Relaxed point defects in Y2Ge2O7 (C2/m)

Each is one defect in a periodic cell, named by the atoms that it adds and removes. Nearby atoms may have rearranged, and its site needn't be the most stable one. Unless it was free, the lattice is the bulk crystal's, which may come from another functional.

One O vacancy (Ge16O55Y16), relaxed in r2SCAN:
87
Lattice="4.923 0 9.6929 7.004 9.1368 0.002 0 18.2736 0" pbc="T T T"
Y 3.541 7.373 0.007
Y 3.541 10.9 0.007
Y 3.429 16.524 0.066
Y 3.429 20.024 0.066
O 4.966 5.978 1.032
O 1.493 7.705 1.035
O 1.493 10.569 1.035
O 4.966 12.296 1.032
O 4.942 15.179 1.041
O 4.942 21.368 1.041
O 1.27 1.409 1.09
O 1.27 16.865 1.09
O 4.167 9.137 1.315
O 7.431 13.754 1.336
O 7.431 22.793 1.336
O 3.912 18.274 1.363
Ge 1.176 9.137 1.984
Ge 4.679 13.735 1.994
Ge 4.679 22.812 1.994
Ge 7.791 9.137 2.074
O 2.982 4.568 2.424
O 2.982 13.705 2.424
O 6.484 18.274 2.425
Ge 5.176 9.137 2.775
Ge 8.288 13.735 2.856
Ge 4.787 18.274 2.863
Ge 8.288 22.812 2.856
O 2.052 9.137 3.484
O 5.536 13.754 3.514
O 1.796 18.274 3.532
O 5.536 22.793 3.514
O 4.693 7.728 3.757
O 4.693 10.546 3.757
O 8.001 12.296 3.818
O 8.026 15.179 3.808
O 4.471 16.841 3.813
O 4.471 19.706 3.813
O 8.026 21.368 3.808
O 8.001 24.252 3.818
Y 2.535 7.387 4.782
Y 2.535 10.887 4.782
Y 9.426 10.9 4.843
Y 9.426 25.647 4.843
Y 5.978 6.29 4.863
Y 5.978 11.984 4.863
Y 5.976 15.524 4.867
Y 5.976 21.023 4.867
O 3.92 3.111 5.872
O 3.909 5.994 5.851
O 7.365 7.696 5.915
O 7.365 10.578 5.915
O 3.909 12.279 5.851
O 3.92 15.162 5.872
O 7.509 16.833 5.875
O 7.509 19.714 5.875
O 6.401 4.52 6.206
O 9.846 9.137 6.18
O 6.401 13.754 6.206
O 9.999 18.274 6.152
Ge 3.627 4.556 6.816
Ge 3.627 13.717 6.816
Ge 7.158 18.274 6.808
Ge 7.111 9.137 6.882
O 5.409 18.274 6.996
O 8.945 13.603 7.271
O 8.945 22.944 7.271
O 5.478 9.137 7.544
Ge 7.26 4.581 7.724
Ge 10.779 9.137 7.661
Ge 7.26 13.693 7.724
Ge 10.733 18.274 7.734
O 4.486 4.617 8.335
O 4.486 13.657 8.335
O 8.044 9.137 8.362
O 7.891 18.274 8.39
O 10.526 10.578 8.627
O 10.526 25.969 8.627
O 6.967 6.026 8.668
O 6.967 12.248 8.668
O 6.977 15.131 8.689
O 10.381 16.833 8.667
O 10.381 19.714 8.667
O 6.977 21.416 8.689
Y 11.912 11.984 9.68
Y 11.915 15.524 9.675
Y 11.915 21.023 9.675
Y 11.912 24.563 9.68
